Relaxed structures from a DFT study of an O vacancy in amorphous In-Ga oxide (In:Ga = 1:2)

They can include metastable forms and reference structures, such as a clean host or a free molecule. Learned potentials proposed many of the starting structures, and made any amorphous part.

A periodic cell (Ga48In24O107, charge +2), relaxed in r2SCAN:
179
Lattice="12.9683 0 0 0 12.9683 0 0 0 12.9683" pbc="T T T"
O 10.948 10.125 0.029
O 6.901 4.751 0.076
O 6.468 12.414 0.187
In 8.53 5.986 0.375
In 10.744 3.346 0.687
O 3.4 11.267 0.676
Ga 4.707 12.546 0.716
Ga 4.389 2.514 0.815
O 12.243 4.966 0.774
In 3.904 5.894 0.773
Ga 1.292 11.728 0.767
O 9.354 12.097 0.752
Ga 7.404 3.226 0.908
O 5.333 9.199 0.873
Ga 8 0.303 0.998
Ga 7.035 10.041 0.996
Ga 1.006 4.234 1.106
O 10.179 7.309 1.109
O 1.047 9.914 1.063
O 12.409 12.27 1.052
Ga 12.666 1.161 1.22
O 1.604 0.42 1.509
Ga 11.018 11.156 1.617
O 6.036 2.312 1.714
O 8.881 3.936 1.734
Ga 11.805 6.552 1.665
O 10.926 1.672 1.859
O 3.277 7.564 1.979
O 8.546 9.636 2.039
O 0.485 2.779 2.108
O 2.229 5.199 2.085
O 7.715 6.83 2.156
O 3.284 2.606 2.262
O 5.111 5.161 2.324
O 4.503 0.107 2.518
O 0.207 7.35 2.515
Ga 4.505 8.782 2.512
O 6.47 11.026 2.533
Ga 9.125 7.98 2.601
O 7.955 0.534 2.849
Ga 2.771 0.922 2.792
Ga 0.481 9.347 2.789
O 11.648 9.72 2.778
O 10.807 5.685 3.056
Ga 1.907 6.878 3.138
Ga 6.255 6.193 3.346
O 10.386 11.856 3.319
In 8.324 11.415 3.427
In 3.599 4.212 3.648
Ga 5.063 11.607 3.556
In 10.352 0.988 3.712
In 6.11 1.449 3.725
In 9.238 4.43 3.692
O 5.68 7.968 3.699
O 3.991 10.168 3.702
O 1.125 11.015 3.672
Ga 0.31 2.696 3.974
O 1.692 8.545 4.006
O 12.525 1.032 4.128
O 9.971 7.989 4.282
O 7.637 5.505 4.446
O 2.543 0.509 4.555
O 9.972 2.82 4.61
O 2.394 5.766 4.619
Ga 11.147 6.561 4.626
O 12.395 4.094 4.705
In 10.982 10.068 4.742
O 4.527 2.551 4.814
Ga 2.326 10.072 4.818
O 5.862 12.59 4.849
O 4.998 5.455 4.901
O 1.883 3.171 4.985
O 8.926 10.398 5.109
In 0.674 12.54 5.053
O 7.223 2.488 5.152
O 12.79 6.581 5.333
O 9.486 0.373 5.615
Ga 0.844 4.946 5.627
In 5.284 8.552 5.634
O 10.057 5.586 5.84
Ga 3.043 1.806 5.863
Ga 8.379 6.383 5.931
In 5.871 3.889 5.989
O 3.346 9.133 6.09
O 12.402 9.239 6.055
Ga 3.565 6.011 6.214
O 11.924 11.778 6.237
In 10.969 3.555 6.332
O 7.468 7.991 6.325
Ga 8.271 1.569 6.367
O 1.669 11.155 6.357
Ga 7.959 9.795 6.497
O 6.176 10.26 6.479
Ga 0.331 7.705 6.692
Ga 10.866 0.203 6.829
In 5.544 12.195 6.915
O 11.863 1.738 6.968
O 3.854 4.333 7.021
O 1.785 6.322 6.97
O 4.796 7.132 7.087
O 1.691 1.192 7.195
O 7.369 5.461 7.163
O 4.179 0.793 7.251
O 0.044 4.113 7.269
O 9.152 2.851 7.355
Ga 0.045 10.568 7.38
O 7.304 0.352 7.514
Ga 2.906 9.597 7.801
O 8.793 10.562 7.944
Ga 0.407 2.325 8.018
O 6.053 3.102 7.952
O 1.165 8.943 8.024
O 12.353 6.904 8.193
In 6.568 7.163 8.243
O 3.861 11.205 8.162
Ga 2.529 12.716 8.245
O 9.415 7.782 8.27
O 10.023 12.939 8.458
In 7.91 4.013 8.572
Ga 4.599 4.531 8.674
In 1.083 5.374 8.72
O 11.794 9.791 8.726
Ga 8.238 12.212 8.732
Ga 10.009 9.454 8.783
O 0.923 11.734 8.815
Ga 10.621 6.583 8.908
In 5.113 1.514 9.112
O 9.798 4.968 9.16
O 3.848 8.843 9.241
O 6.449 11.513 9.291
O 6.007 5.552 9.417
O 1.342 3.395 9.452
Ga 5.15 10.161 9.523
O 12.58 1.51 9.583
O 3.142 5.453 9.554
Ga 12.892 8.366 9.553
O 6.566 8.726 9.639
O 3.283 0.517 9.803
Ga 10.943 0.741 9.857
O 4.562 3.293 10.103
O 1.1 6.981 10.277
O 9.85 2.094 10.536
In 3.271 7.302 10.541
O 11.371 7.281 10.51
Ga 0.223 11.483 10.53
O 7.596 3.473 10.556
Ga 10.213 3.952 10.64
O 9.505 9.637 10.56
O 6.305 0.91 10.703
O 12.084 4.203 10.663
O 8.459 12.597 10.666
O 11.504 12.228 10.819
Ga 8.004 1.702 11.019
Ga 0.113 2.602 11.006
In 2.781 3.818 11.045
Ga 7.801 8.876 10.985
O 0.28 9.649 10.95
Ga 6.552 12.009 11.211
In 5.854 4.682 11.313
O 4.915 10.812 11.275
Ga 2.622 0.58 11.515
In 12.776 5.883 11.689
O 1.752 2.155 11.802
In 9.822 11.397 11.805
O 1.442 12.136 11.836
O 4.631 6.445 11.885
O 8.54 7.474 11.869
O 2.745 8.659 12.115
In 10.562 8.301 12.182
O 7.479 10.288 12.157
O 9.866 4.665 12.287
O 1.573 4.902 12.402
Ga 0.923 8.89 12.522
O 12.196 2.161 12.613
Ga 4.025 9.873 12.615
O 4.027 0.988 12.739
O 4.221 3.945 12.708
O 8.178 1.818 12.908
O 12.612 7.59 12.872

A periodic cell (Ga48In24O107, charge +2), relaxed in HSE06:
179
Lattice="12.9683 0 0 0 12.9683 0 0 0 12.9683" pbc="T T T"
O 10.934 10.127 0.03
O 6.907 4.742 0.064
O 6.456 12.413 0.167
In 8.523 5.987 0.365
O 3.399 11.279 0.645
In 10.752 3.358 0.703
O 9.348 12.098 0.731
Ga 4.702 12.553 0.702
Ga 4.392 2.522 0.828
O 12.24 4.974 0.786
In 3.905 5.886 0.786
Ga 1.285 11.74 0.751
Ga 7.405 3.225 0.914
O 5.326 9.202 0.882
Ga 7.985 0.289 0.987
O 1.046 9.926 1.045
Ga 7.032 10.029 0.99
O 12.407 12.285 1.044
Ga 0.997 4.24 1.115
O 10.186 7.301 1.107
Ga 12.666 1.173 1.219
O 1.597 0.42 1.515
Ga 11.025 11.17 1.61
O 6.033 2.327 1.733
O 8.878 3.922 1.746
Ga 11.805 6.551 1.679
O 10.937 1.691 1.871
O 3.282 7.553 1.981
O 8.532 9.617 2.038
O 0.493 2.782 2.118
O 2.231 5.196 2.084
O 7.725 6.808 2.155
O 3.291 2.602 2.276
O 5.103 5.166 2.335
O 4.495 0.095 2.507
O 0.215 7.356 2.503
Ga 4.51 8.763 2.516
O 6.483 11.026 2.524
Ga 9.126 7.967 2.591
O 7.929 0.51 2.836
Ga 2.772 0.918 2.79
Ga 0.497 9.353 2.773
O 11.674 9.759 2.787
O 10.808 5.686 3.068
Ga 1.91 6.876 3.136
O 10.376 11.87 3.298
Ga 6.258 6.176 3.36
In 8.339 11.4 3.404
Ga 5.071 11.598 3.537
O 1.162 11.009 3.643
In 10.36 0.996 3.712
In 6.108 1.434 3.727
In 3.596 4.203 3.653
In 9.235 4.444 3.685
O 5.667 7.941 3.715
O 4.007 10.157 3.69
Ga 0.313 2.693 3.981
O 1.695 8.545 3.999
O 12.519 1.036 4.146
O 9.997 7.998 4.252
O 2.501 0.523 4.549
O 7.652 5.519 4.452
O 9.955 2.831 4.596
O 2.402 5.762 4.615
Ga 11.139 6.557 4.64
O 12.393 4.085 4.718
In 10.975 10.039 4.734
O 4.504 2.524 4.824
Ga 2.339 10.065 4.81
O 5.819 12.592 4.844
O 5.004 5.395 4.91
O 1.877 3.178 4.988
In 0.656 12.504 5.003
O 8.934 10.397 5.096
O 7.193 2.459 5.172
O 12.784 6.578 5.339
O 9.511 0.394 5.611
Ga 0.84 4.945 5.636
In 5.299 8.57 5.635
O 10.051 5.591 5.849
Ga 3.015 1.795 5.863
In 5.823 3.826 6.012
Ga 8.366 6.366 5.96
O 3.373 9.159 6.087
O 12.385 9.235 6.057
Ga 3.571 5.997 6.206
O 11.934 11.783 6.23
In 10.965 3.542 6.312
O 7.48 7.99 6.342
O 1.651 11.145 6.322
Ga 8.276 1.56 6.367
Ga 7.976 9.792 6.495
O 6.198 10.27 6.457
Ga 0.319 7.704 6.697
Ga 10.883 0.208 6.827
In 5.55 12.193 6.909
O 11.866 1.752 6.977
O 3.853 4.338 7.044
O 1.786 6.317 6.96
O 4.804 7.131 7.048
O 1.721 1.229 7.238
O 7.369 5.47 7.205
O 4.193 0.776 7.272
O 9.146 2.859 7.341
O 0.051 4.12 7.271
Ga 0.053 10.571 7.364
O 7.319 0.324 7.495
Ga 2.914 9.593 7.798
O 8.813 10.558 7.938
Ga 0.405 2.345 8.029
O 6.05 3.102 7.973
O 1.173 8.945 8.009
O 12.365 6.904 8.206
In 6.538 7.155 8.245
O 3.857 11.199 8.163
O 9.455 7.789 8.269
Ga 2.546 12.726 8.262
O 10.027 12.951 8.449
In 7.92 4.003 8.57
Ga 4.586 4.541 8.695
In 1.093 5.389 8.713
O 11.811 9.795 8.722
Ga 8.247 12.201 8.727
Ga 10.028 9.456 8.787
O 0.937 11.742 8.804
Ga 10.631 6.583 8.927
In 5.096 1.526 9.125
O 9.793 4.976 9.185
O 3.864 8.825 9.229
O 6.462 11.487 9.288
O 5.968 5.572 9.437
O 1.316 3.432 9.474
Ga 5.161 10.145 9.525
O 12.561 1.543 9.59
O 3.13 5.46 9.568
Ga 12.9 8.374 9.551
O 6.579 8.707 9.637
O 3.292 0.517 9.819
Ga 10.935 0.752 9.853
O 4.543 3.299 10.113
O 1.105 6.988 10.276
O 9.834 2.099 10.537
O 7.572 3.475 10.541
In 3.272 7.305 10.547
O 11.38 7.293 10.518
Ga 0.228 11.491 10.514
O 9.511 9.641 10.562
O 6.322 0.894 10.666
Ga 10.207 3.956 10.657
O 12.067 4.221 10.705
O 8.464 12.577 10.656
O 11.505 12.234 10.802
O 0.294 9.661 10.94
Ga 7.991 1.712 11.018
Ga 0.102 2.623 11.014
Ga 7.814 8.874 10.982
In 2.769 3.83 11.055
Ga 6.563 11.997 11.196
In 5.841 4.686 11.319
O 4.927 10.794 11.268
Ga 2.617 0.593 11.52
In 12.793 5.898 11.69
O 1.746 2.163 11.786
In 9.836 11.402 11.795
O 1.433 12.155 11.828
O 4.604 6.433 11.899
O 8.556 7.485 11.883
O 2.75 8.668 12.105
In 10.571 8.303 12.191
O 7.468 10.273 12.156
O 9.837 4.638 12.309
O 1.556 4.892 12.408
Ga 0.93 8.898 12.509
O 12.198 2.181 12.627
Ga 4.03 9.874 12.612
O 4.019 1.003 12.747
O 4.215 3.945 12.716
O 8.142 1.809 12.905
O 12.622 7.598 12.861

A periodic cell (Ga48In24O107, charge +2), relaxed in r2SCAN:
179
Lattice="12.9683 0 0 0 12.9683 0 0 0 12.9683" pbc="T T T"
O 11.059 10.228 0.011
In 8.822 5.92 0.123
O 6.592 12.555 0.067
O 6.881 5.257 0.362
In 10.299 2.986 0.483
O 10.386 7.119 0.572
O 3.571 11.275 0.604
Ga 4.842 12.569 0.635
Ga 4.488 2.507 0.719
Ga 1.286 11.767 0.743
O 12.248 4.959 0.817
In 3.895 5.801 0.756
O 9.386 12.024 0.836
O 5.404 9.132 0.901
Ga 8.1 0.355 0.991
O 1.191 9.952 0.996
Ga 0.963 4.224 1.131
O 12.455 12.333 1.114
Ga 12.682 1.224 1.171
Ga 7.238 9.65 1.193
O 1.74 0.373 1.495
O 6.138 2.398 1.629
O 8.948 4.222 1.643
Ga 11.013 11.246 1.617
Ga 11.692 6.484 1.718
Ga 6.921 4.083 1.753
O 3.193 7.511 1.816
O 10.959 1.641 1.864
O 0.575 2.704 2.086
O 2.214 5.125 2.145
O 8.283 8.486 2.087
O 3.41 2.522 2.212
O 5.092 5.123 2.346
Ga 4.453 8.659 2.433
O 6.896 11.043 2.405
O 4.692 0.046 2.487
O 0.17 7.269 2.52
Ga 0.448 9.169 2.512
O 11.683 9.717 2.594
O 8.079 0.704 2.833
Ga 2.907 0.846 2.772
Ga 1.909 6.846 3.103
O 10.65 6.102 3.194
Ga 5.367 11.47 3.352
O 10.378 11.804 3.443
In 6.175 1.51 3.62
In 3.561 4.12 3.635
O 7.174 4.417 3.582
In 10.423 1.081 3.73
In 9.254 4.636 3.719
O 5.532 7.769 3.669
O 1.815 8.7 3.7
O 4.296 10.071 3.682
Ga 6.173 6.022 3.768
Ga 8.726 8.371 3.815
Ga 0.345 2.717 3.934
In 8.292 11.814 3.883
O 0.609 11.048 4.079
O 12.548 1.072 4.166
O 8.012 6.738 4.427
O 2.589 0.471 4.524
O 9.919 2.908 4.603
O 12.419 4.133 4.63
O 2.41 5.796 4.624
In 11.529 10.287 4.626
O 6.22 12.442 4.691
O 4.541 2.469 4.783
Ga 11.18 6.758 4.82
O 10.364 8.435 4.796
O 8.197 9.946 4.811
O 1.915 3.163 4.971
O 4.974 5.271 4.978
Ga 1.66 9.918 5.123
O 7.146 2.257 5.266
In 0.714 12.784 5.341
O 12.869 6.614 5.404
In 4.947 8.778 5.401
O 9.489 0.276 5.538
Ga 0.837 4.93 5.635
Ga 3.094 1.749 5.841
O 10.083 5.606 5.872
O 0.042 9.269 6.049
In 5.894 3.718 6.054
O 3.007 9.122 6.095
Ga 3.564 5.887 6.218
In 10.977 3.553 6.319
Ga 8.462 6.515 6.307
Ga 8.35 1.545 6.377
O 11.867 11.655 6.354
Ga 7.72 9.706 6.568
O 5.924 10.21 6.614
O 1.658 11.386 6.644
O 7.324 7.947 6.747
O 4.632 7.25 6.802
Ga 0.53 7.609 6.832
In 5.653 12.259 6.783
Ga 10.827 0.123 6.86
O 11.87 1.63 6.876
O 7.352 5.194 6.911
O 1.656 1.126 7.113
O 3.906 4.242 7.07
O 1.824 6.161 7.051
O 4.176 0.67 7.172
O 0.006 4.032 7.249
O 7.44 0.251 7.372
O 9.229 2.779 7.388
Ga 0.062 10.581 7.575
O 8.778 10.487 7.845
Ga 2.99 9.371 7.907
Ga 0.382 2.242 8
O 6.111 2.976 8.033
O 9.59 7.615 8.006
O 12.473 6.799 8.223
Ga 2.439 12.494 8.194
In 6.025 7.428 8.325
O 1.259 8.855 8.262
O 3.713 10.993 8.382
In 7.927 4.021 8.529
O 9.984 12.872 8.466
O 11.758 9.596 8.643
Ga 9.947 9.303 8.707
Ga 8.206 12.128 8.677
Ga 4.609 4.364 8.76
In 1.068 5.205 8.814
Ga 10.735 6.498 8.854
O 9.933 4.873 8.977
O 0.736 11.761 8.952
O 6.213 11.818 9.049
In 5.088 1.368 9.093
O 4.166 8.566 9.149
O 5.919 5.625 9.285
O 1.406 3.2 9.393
Ga 5.194 10.277 9.469
O 12.446 1.509 9.563
O 3.137 5.343 9.616
Ga 12.925 8.263 9.595
O 6.684 8.989 9.598
O 3.252 0.358 9.742
Ga 10.836 0.691 9.9
O 4.476 3.076 10.05
O 1.137 6.914 10.342
O 9.744 2.126 10.399
Ga 10.425 3.893 10.44
O 12.274 4.23 10.532
In 3.245 7.226 10.536
O 11.432 7.154 10.501
O 9.567 9.304 10.547
O 6.529 1.069 10.616
O 7.577 3.825 10.605
O 8.347 12.11 10.556
Ga 0.067 11.492 10.651
O 11.335 12.191 10.896
Ga 0.153 2.538 10.968
Ga 7.811 8.675 11.036
O 0.143 9.626 10.985
In 2.868 3.728 11.107
Ga 6.564 12.226 11.127
Ga 7.947 2.121 11.174
O 5.183 10.856 11.263
In 6.269 5.392 11.357
O 7.887 6.902 11.412
Ga 2.641 0.517 11.464
O 1.753 2.073 11.808
In 12.801 5.826 11.815
O 1.409 12.109 11.839
O 4.626 6.601 11.934
O 2.907 8.88 11.859
In 9.63 11.195 11.873
O 9.991 4.506 12.074
In 11.037 8.444 12.105
O 1.631 4.828 12.443
Ga 1.161 8.95 12.416
O 7.807 9.887 12.432
O 12.138 2.142 12.544
O 4.105 0.979 12.636
Ga 4.256 9.895 12.585
O 4.338 3.985 12.678
O 12.938 7.642 12.841
O 8.533 1.792 12.88

A periodic cell (Ga48In24O107, charge +2), relaxed in HSE06:
179
Lattice="12.9683 0 0 0 12.9683 0 0 0 12.9683" pbc="T T T"
O 11.042 10.221 0.005
In 8.834 5.892 0.125
O 6.577 12.556 0.052
O 6.896 5.235 0.343
In 10.256 2.934 0.472
O 10.388 7.098 0.572
O 3.582 11.273 0.585
Ga 4.833 12.574 0.629
Ga 4.472 2.505 0.746
Ga 1.267 11.775 0.74
O 12.27 4.977 0.802
In 3.909 5.79 0.765
O 9.388 12.027 0.817
O 5.408 9.131 0.896
Ga 8.083 0.333 0.982
O 1.193 9.96 0.984
Ga 0.967 4.229 1.132
O 12.445 12.345 1.108
Ga 12.668 1.235 1.168
Ga 7.242 9.646 1.188
O 1.734 0.357 1.522
O 8.948 4.196 1.636
Ga 11.011 11.25 1.605
O 6.12 2.413 1.66
Ga 11.685 6.46 1.726
Ga 6.904 4.096 1.761
O 3.207 7.495 1.825
O 10.953 1.64 1.876
O 0.568 2.707 2.081
O 2.227 5.116 2.145
O 8.291 8.509 2.099
O 3.406 2.506 2.245
O 5.104 5.122 2.348
Ga 4.462 8.653 2.424
O 6.901 11.037 2.402
O 4.691 0.038 2.482
O 0.174 7.254 2.5
Ga 0.446 9.142 2.478
O 11.708 9.743 2.591
O 8.052 0.682 2.819
Ga 2.911 0.826 2.784
Ga 1.913 6.839 3.096
O 10.652 6.077 3.201
Ga 5.375 11.471 3.344
O 10.372 11.801 3.437
In 6.178 1.502 3.63
In 3.564 4.11 3.643
O 7.208 4.467 3.57
In 10.461 1.065 3.742
In 9.277 4.597 3.694
O 5.511 7.767 3.68
O 1.794 8.696 3.69
O 4.307 10.07 3.66
Ga 6.172 6.033 3.782
Ga 8.721 8.392 3.826
Ga 0.369 2.715 3.933
In 8.293 11.811 3.869
O 0.606 11.059 4.11
O 12.568 1.077 4.193
O 7.985 6.785 4.447
O 2.596 0.456 4.535
O 9.946 2.895 4.59
O 12.437 4.122 4.631
O 2.401 5.792 4.622
In 11.541 10.296 4.616
O 6.219 12.442 4.686
O 4.549 2.458 4.799
Ga 11.156 6.758 4.827
O 10.378 8.446 4.764
O 8.214 9.964 4.827
O 1.933 3.153 4.964
O 4.969 5.248 4.967
Ga 1.64 9.902 5.12
O 7.153 2.278 5.256
O 12.84 6.611 5.423
In 4.926 8.806 5.385
In 0.728 12.778 5.354
O 9.508 0.291 5.534
Ga 0.83 4.942 5.636
Ga 3.1 1.731 5.841
O 10.059 5.597 5.858
In 5.883 3.711 6.069
O 3.006 9.152 6.091
O 0.037 9.266 6.053
Ga 3.567 5.894 6.207
In 10.991 3.544 6.302
Ga 8.435 6.493 6.291
Ga 8.355 1.549 6.362
O 11.864 11.656 6.354
Ga 7.724 9.699 6.575
O 5.931 10.213 6.587
O 1.648 11.39 6.666
O 4.645 7.261 6.761
Ga 0.51 7.607 6.843
O 7.358 7.943 6.801
In 5.676 12.261 6.785
Ga 10.834 0.128 6.863
O 11.873 1.636 6.89
O 7.339 5.18 6.918
O 1.822 6.169 7.039
O 1.669 1.134 7.126
O 3.926 4.274 7.084
O 4.2 0.663 7.176
O 0.009 4.037 7.24
O 7.46 0.243 7.353
O 9.235 2.789 7.366
Ga 0.057 10.587 7.577
Ga 2.975 9.382 7.906
O 8.782 10.477 7.855
Ga 0.385 2.255 8.005
O 6.111 2.978 8.04
O 9.634 7.624 8.019
O 12.486 6.789 8.245
Ga 2.429 12.487 8.211
In 6.003 7.438 8.311
O 1.253 8.853 8.255
O 3.701 10.988 8.403
In 7.941 4.007 8.514
O 9.987 12.878 8.464
Ga 9.96 9.302 8.716
O 11.769 9.601 8.652
Ga 8.212 12.121 8.669
Ga 4.61 4.384 8.775
In 1.085 5.22 8.803
Ga 10.745 6.498 8.877
O 9.925 4.883 9.004
O 0.729 11.77 8.959
O 6.227 11.793 9.02
In 5.068 1.386 9.09
O 4.152 8.557 9.132
O 5.897 5.658 9.294
O 1.381 3.232 9.396
Ga 5.193 10.272 9.463
O 12.435 1.532 9.569
O 3.131 5.348 9.626
Ga 12.934 8.272 9.604
O 6.657 8.966 9.618
O 3.25 0.361 9.746
Ga 10.834 0.698 9.898
O 4.451 3.081 10.04
O 1.155 6.927 10.343
O 9.733 2.126 10.396
Ga 10.422 3.891 10.451
In 3.261 7.224 10.539
O 11.45 7.168 10.515
O 8.342 12.094 10.549
O 6.526 1.057 10.584
O 7.552 3.822 10.576
O 12.258 4.243 10.57
O 9.569 9.301 10.554
Ga 0.064 11.502 10.653
O 11.329 12.195 10.89
Ga 0.136 2.556 10.976
Ga 7.816 8.678 11.033
O 0.168 9.643 10.978
In 2.864 3.736 11.113
Ga 6.564 12.223 11.113
Ga 7.93 2.125 11.157
O 5.19 10.857 11.25
In 6.303 5.432 11.345
O 7.902 6.911 11.437
Ga 2.632 0.529 11.464
O 1.742 2.083 11.788
In 12.836 5.844 11.816
O 1.399 12.128 11.844
O 4.622 6.569 11.936
O 2.926 8.87 11.864
In 9.629 11.191 11.863
O 9.948 4.457 12.085
In 11.039 8.433 12.125
O 1.629 4.822 12.441
Ga 1.177 8.964 12.4
O 7.807 9.884 12.431
O 12.117 2.135 12.547
Ga 4.27 9.899 12.577
O 4.085 0.987 12.651
O 4.296 3.969 12.705
O 12.948 7.663 12.826
O 8.503 1.768 12.863

A periodic cell (Ga48In24O107, charge +2), relaxed in r2SCAN:
179
Lattice="12.9683 0 0 0 12.9683 0 0 0 12.9683" pbc="T T T"
O 8.37 1.958 0.11
O 11.031 10.238 0.112
O 6.5 12.579 0.069
In 8.808 6.004 0.189
In 10.695 3.237 0.484
O 10.357 7.294 0.543
O 3.501 11.297 0.602
Ga 4.422 2.605 0.702
Ga 4.755 12.628 0.659
In 3.396 5.915 0.814
Ga 1.327 11.722 0.804
O 9.301 12.04 0.86
Ga 8.012 0.347 0.969
O 12.144 4.981 0.966
O 5.292 8.919 1.001
O 1.051 9.911 1.084
Ga 0.805 4.092 1.244
O 12.476 12.307 1.21
Ga 7.352 3.458 1.316
Ga 7.214 9.119 1.348
O 1.694 0.447 1.425
Ga 12.753 1.18 1.401
O 9.101 4.287 1.429
O 6.017 2.164 1.542
Ga 11.732 6.684 1.607
O 10.921 1.628 1.729
O 7.676 7.152 1.665
Ga 11.052 11.21 1.72
O 2.898 7.61 2.013
O 3.258 2.638 2.115
O 1.902 5.136 2.347
O 4.764 5.344 2.281
O 0.514 2.669 2.396
O 6.528 10.817 2.437
O 4.524 0.063 2.481
Ga 4.352 8.557 2.566
O 8.654 9.354 2.59
Ga 2.826 0.955 2.744
O 0.021 7.403 2.665
O 7.954 0.547 2.834
Ga 0.459 9.341 2.835
O 11.648 9.786 2.925
O 7.052 4.207 3.011
O 10.427 6.29 3.037
Ga 8.899 7.628 3.145
Ga 1.696 6.818 3.329
In 8.31 11.351 3.364
Ga 5.131 11.472 3.416
O 10.349 11.902 3.354
Ga 6.121 5.885 3.481
O 1.25 10.989 3.539
In 10.207 1.035 3.593
In 6.095 1.415 3.619
In 3.514 4.174 3.597
In 9.019 4.624 3.607
O 5.529 7.746 3.739
O 3.996 10.073 3.665
O 12.378 0.981 4.217
Ga 0.264 2.603 4.204
O 1.554 8.501 4.203
O 9.916 2.973 4.304
O 7.918 6.396 4.288
O 2.401 0.509 4.468
O 4.397 2.436 4.615
O 2.501 5.723 4.734
Ga 11.227 6.604 4.736
O 5.823 12.515 4.749
Ga 2.365 10.049 4.797
O 9.96 8.008 4.928
In 10.878 10.048 4.868
In 0.57 12.404 4.904
O 12.415 4.036 4.977
O 5.123 5.195 4.972
O 1.87 3.115 5.111
O 7.074 2.308 5.234
O 8.883 10.627 5.249
O 12.92 6.482 5.318
O 9.511 0.481 5.566
In 5.358 8.582 5.626
Ga 3.005 1.683 5.813
Ga 0.986 4.84 5.809
O 10.099 5.514 5.79
In 5.577 3.467 6.082
Ga 8.699 6.821 6.082
O 3.401 9.138 6.072
O 12.383 9.172 6.103
In 10.733 3.507 6.173
O 1.518 11.084 6.247
Ga 3.664 5.969 6.258
O 11.837 11.731 6.284
Ga 8.18 1.448 6.379
O 7.438 8.202 6.471
Ga 0.496 7.716 6.606
Ga 7.883 9.998 6.59
O 6.079 10.335 6.592
Ga 10.816 0.202 6.802
In 5.425 12.278 6.829
O 11.781 1.787 6.898
O 1.878 6.354 7.036
O 4.416 1.154 7.064
O 3.86 4.325 7.143
O 4.849 7.127 7.065
O 1.728 1.03 7.189
O 9.089 2.786 7.244
O 7.652 5.725 7.218
Ga 12.963 10.506 7.371
O 7.31 0.245 7.496
O 0.622 3.932 7.523
Ga 2.969 9.693 7.743
Ga 0.362 2.128 7.817
O 3.66 11.415 7.854
O 1.244 8.98 8.032
O 6.116 3.192 8.099
O 12.491 6.896 8.124
O 9.571 7.676 8.108
O 8.769 10.543 8.12
In 6.57 7.175 8.259
Ga 2.322 12.608 8.344
In 7.996 4.1 8.379
O 10.003 0.11 8.496
Ga 4.617 4.48 8.818
In 1.11 5.487 8.834
Ga 10.791 6.507 8.808
Ga 9.975 9.336 8.836
O 11.765 9.715 8.771
Ga 8.233 12.229 8.795
O 10.203 4.786 8.864
O 0.79 11.639 8.871
In 5.032 1.493 9.104
O 3.991 9 9.169
O 6.189 11.746 9.235
O 12.851 1.394 9.466
O 5.951 5.591 9.525
Ga 12.964 8.36 9.5
Ga 5.403 10.112 9.63
O 3.102 5.441 9.68
O 6.714 8.731 9.689
O 3.32 0.318 9.783
Ga 11.121 0.669 9.846
O 4.303 3.157 10.046
O 8.374 3.277 10.238
O 1.177 7.119 10.312
Ga 10.131 3.822 10.424
O 0.117 4.288 10.393
In 3.246 7.474 10.441
O 11.482 7.159 10.46
Ga 0.128 11.422 10.622
O 6.351 1.18 10.729
O 9.537 9.271 10.67
O 8.326 12.204 10.676
O 10.922 2.215 10.896
O 11.403 12.138 10.859
Ga 12.927 2.511 11.047
O 0.127 9.588 11.072
In 2.787 3.95 11.226
Ga 7.815 8.568 11.189
Ga 6.49 12.275 11.15
O 1.77 2.178 11.304
O 5.27 10.709 11.397
Ga 2.6 0.572 11.461
Ga 7.426 2.441 11.545
In 5.929 5.548 11.612
O 7.719 6.762 11.557
In 12.677 5.756 11.806
O 1.376 12.164 11.849
O 2.852 8.942 11.947
O 10.409 4.773 11.953
In 11.131 8.522 12.04
In 9.592 11.192 11.957
O 4.361 6.752 12.053
O 7.038 4.083 12.523
Ga 1.135 8.886 12.546
O 7.81 9.657 12.637
O 3.99 1.048 12.658
O 4.28 4.137 12.71
O 1.641 4.973 12.693
Ga 4.258 9.853 12.72
O 12.705 2.543 12.931
O 12.915 7.524 12.896
